Relaxed crystal structures

MgZn4O5 (P3m1), relaxed in r2SCAN+rVV10:
{"group": "P3m1", "cell": {"a": 3.236, "c": 25.823}, "sites": [["Mg", "1a", 0, 0, 0], ["Mg", "1a", 0, 0, 0.1994], ["Zn", "1a", 0, 0, 0.3983], ["Zn", "1a", 0, 0, 0.5986], ["Zn", "1a", 0, 0, 0.799], ["Zn", "1b", "1/3", "2/3", 0.0984], ["Zn", "1b", "1/3", "2/3", 0.2979], ["Zn", "1b", "1/3", "2/3", 0.4984], ["Zn", "1b", "1/3", "2/3", 0.6988], ["Zn", "1b", "1/3", "2/3", 0.8991], ["O", "1a", 0, 0, 0.123], ["O", "1a", 0, 0, 0.3217], ["O", "1a", 0, 0, 0.5221], ["O", "1a", 0, 0, 0.7225], ["O", "1a", 0, 0, 0.9236], ["O", "1b", "1/3", "2/3", 0.0222], ["O", "1b", "1/3", "2/3", 0.2216], ["O", "1b", "1/3", "2/3", 0.4219], ["O", "1b", "1/3", "2/3", 0.6223], ["O", "1b", "1/3", "2/3", 0.8227]]}

MgZn4Te5 (I-4m2), relaxed in r2SCAN+rVV10:
{"group": "I-4m2", "cell": {"a": 4.34, "c": 30.916}, "sites": [["Mg", "2a", 0, 0, 0], ["Zn", "4e", 0, 0, 0.2014], ["Zn", "4e", 0, 0, 0.396], ["Te", "2c", 0, 0.5, 0.25], ["Te", "4f", 0, 0.5, 0.0552], ["Te", "4f", 0, 0.5, 0.6527]]}

MgHg4O5 (I-4m2), relaxed in r2SCAN+rVV10:
{"group": "I-4m2", "cell": {"a": 3.439, "c": 27.111}, "sites": [["Mg", "2a", 0, 0, 0], ["Hg", "4e", 0, 0, 0.1967], ["Hg", "4e", 0, 0, 0.4101], ["O", "2c", 0, 0.5, 0.25], ["O", "4f", 0, 0.5, 0.0362], ["O", "4f", 0, 0.5, 0.6435]]}

MgHg4Te5 (P3m1), relaxed in r2SCAN+rVV10:
{"group": "P3m1", "cell": {"a": 4.6, "c": 37.673}, "sites": [["Mg", "1a", 0, 0, 0], ["Mg", "1a", 0, 0, 0.1981], ["Hg", "1a", 0, 0, 0.397], ["Hg", "1a", 0, 0, 0.5982], ["Hg", "1a", 0, 0, 0.7995], ["Hg", "1b", "1/3", "2/3", 0.0978], ["Hg", "1b", "1/3", "2/3", 0.2962], ["Hg", "1b", "1/3", "2/3", 0.4976], ["Hg", "1b", "1/3", "2/3", 0.6989], ["Hg", "1b", "1/3", "2/3", 0.8998], ["Te", "1a", 0, 0, 0.1237], ["Te", "1a", 0, 0, 0.3218], ["Te", "1a", 0, 0, 0.5231], ["Te", "1a", 0, 0, 0.7243], ["Te", "1a", 0, 0, 0.9255], ["Te", "1b", "1/3", "2/3", 0.0225], ["Te", "1b", "1/3", "2/3", 0.2208], ["Te", "1b", "1/3", "2/3", 0.4224], ["Te", "1b", "1/3", "2/3", 0.6237], ["Te", "1b", "1/3", "2/3", 0.8247]]}

MgHg4Te5 (Cmc21), relaxed in r2SCAN+rVV10:
{"group": "Cmc2_1", "cell": {"a": 22.943, "b": 7.954, "c": 7.557}, "sites": [["Mg", "4a", 0, 0.3347, 0], ["Hg", "8b", 0.199, 0.3324, 0], ["Hg", "8b", 0.4003, 0.3323, -0.0001], ["Te", "4a", 0, 0.3389, 0.3681], ["Te", "8b", 0.2002, 0.333, 0.3744], ["Te", "8b", 0.4017, 0.3329, 0.3744]]}

MgZn4O5 (I-4m2), relaxed in r2SCAN+rVV10:
{"group": "I-4m2", "cell": {"a": 3.219, "c": 22.582}, "sites": [["Mg", "2a", 0, 0, 0], ["Zn", "4e", 0, 0, 0.2], ["Zn", "4e", 0, 0, 0.4002], ["O", "2c", 0, 0.5, 0.25], ["O", "4f", 0, 0.5, 0.0494], ["O", "4f", 0, 0.5, 0.65]]}

MgHg4O5 (P3m1), relaxed in r2SCAN+rVV10:
{"group": "P3m1", "cell": {"a": 3.426, "c": 31.114}, "sites": [["Mg", "1a", 0, 0, 0], ["Mg", "1a", 0, 0, 0.1854], ["Hg", "1a", 0, 0, 0.3786], ["Hg", "1a", 0, 0, 0.5879], ["Hg", "1a", 0, 0, 0.7976], ["Hg", "1b", "1/3", "2/3", 0.0882], ["Hg", "1b", "1/3", "2/3", 0.2739], ["Hg", "1b", "1/3", "2/3", 0.4832], ["Hg", "1b", "1/3", "2/3", 0.6927], ["Hg", "1b", "1/3", "2/3", 0.9025], ["O", "1a", 0, 0, 0.1238], ["O", "1a", 0, 0, 0.3096], ["O", "1a", 0, 0, 0.5195], ["O", "1a", 0, 0, 0.7291], ["O", "1a", 0, 0, 0.9381], ["O", "1b", "1/3", "2/3", 0.0175], ["O", "1b", "1/3", "2/3", 0.2031], ["O", "1b", "1/3", "2/3", 0.4146], ["O", "1b", "1/3", "2/3", 0.6243], ["O", "1b", "1/3", "2/3", 0.8336]]}
